Relaxed point defects in NaSr5Zn6O12 (P1)

Each is one defect in a periodic cell, named by the atoms that it adds and removes. Nearby atoms may have rearranged, and its site needn't be the most stable one. Unless it was free, the lattice is the bulk crystal's, which may come from another functional.

One O vacancy (Na4O47Sr20Zn24), relaxed in r2SCAN:
95
Lattice="-0.2045 5.7535 -9.9417 0.0806 -5.9322 -10.0452 -11.0401 -11.4957 -10.1675" pbc="T T T"
O -11.047 -11.896 -26.917
Zn -9.909 -10.337 -26.919
O -8.887 -10.132 -25.177
Zn -6.911 -7.073 -25.102
O -11.073 -11.885 -23.543
Zn -9.885 -10.339 -23.499
O -7.95 -7.343 -23.452
Na -9.631 -12.714 -21.79
O -8.881 -10.211 -21.804
Na -9.68 -7.945 -21.814
Zn -7 -7.007 -21.773
O -5.602 -5.563 -21.751
Zn -4.267 -4.048 -21.739
Zn -1.851 -2.529 -20.152
O -11.047 -11.812 -20.104
Zn -9.904 -10.248 -20.072
Sr -6.899 -9.875 -20.111
O -7.903 -7.325 -20.079
O -3.124 -4.183 -20.112
Sr -6.891 -4.103 -20.059
Sr -9.739 -13.133 -18.477
Sr -9.853 -7.501 -18.492
O -5.596 -5.522 -18.456
O -8.889 -4.213 -18.472
O -8.821 -10.063 -18.435
O -5.477 -8.464 -18.398
Zn -6.873 -7.019 -18.434
Zn -4.166 -4.029 -18.39
O -5.549 -2.607 -18.403
O -2.401 -1.903 -18.304
O -7.753 -13.119 -16.804
Sr -6.843 -9.864 -16.78
O -7.909 -7.262 -16.778
Sr -4.222 -6.895 -16.777
Sr -6.973 -4.018 -16.758
Sr -4.313 -0.984 -16.761
Zn -9.838 -10.26 -16.75
O -3.265 -4.452 -16.712
O -10.98 -11.809 -16.628
Zn -1.343 -1.854 -16.597
Sr -9.646 -13.354 -15.145
O -5.463 -11.318 -15.096
O -8.792 -10.028 -15.051
O -5.444 -8.407 -15.089
Sr -9.819 -7.321 -15.119
Zn -6.902 -7.025 -15.102
O -5.732 -5.473 -15.09
Sr -1.425 -4.79 -15.141
Zn -4.308 -4.024 -15.097
O -5.567 -2.557 -15.086
Sr -1.423 0.968 -15.117
O -2.409 -1.45 -14.994
Sr -6.759 -9.875 -13.455
O -7.941 -7.355 -13.453
Zn -9.671 -9.809 -13.355
Sr -4.32 -6.801 -13.442
O -3.316 -4.404 -13.404
Sr -7.039 -3.962 -13.425
Sr -4.361 -1.071 -13.389
O -0.29 -3.537 -13.313
Zn -1.361 -1.878 -13.294
O -3.228 1.721 -13.341
O -0.244 2.631 -13.314
O -8.714 -10.19 -11.777
O -5.425 -8.396 -11.802
O -2.258 -7.224 -11.763
Zn -6.985 -7.04 -11.785
O -5.786 -5.468 -11.787
Zn -4.405 -3.979 -11.834
O -5.654 -2.52 -11.786
O -2.396 -1.421 -11.673
Sr -1.333 0.892 -11.625
Sr -1.566 -4.742 -11.478
Zn -9.62 -9.713 -10.19
O -3.449 -4.102 -10.155
O -7.888 -7.317 -10.077
Sr -4.35 -6.736 -10.145
Zn -1.347 -1.788 -9.974
Sr -4.322 -1.155 -10.048
O -0.136 2.776 -10.035
O -0.194 -3.379 -9.943
O -2.4 -6.23 -8.795
Zn -6.838 -6.986 -8.435
O -5.675 -5.419 -8.403
Zn -4.189 -3.973 -8.366
O -2.387 -1.417 -8.326
Na -1.382 0.889 -8.261
Na -1.339 -4.333 -8.195
O -3.207 -4.258 -6.687
O -0.016 -3.146 -6.659
Zn -1.367 -1.727 -6.654
O -0.133 2.667 -6.551
Zn -4.173 -3.872 -5.065
O -2.387 -1.321 -4.972
Zn -1.752 -2.241 -3.358
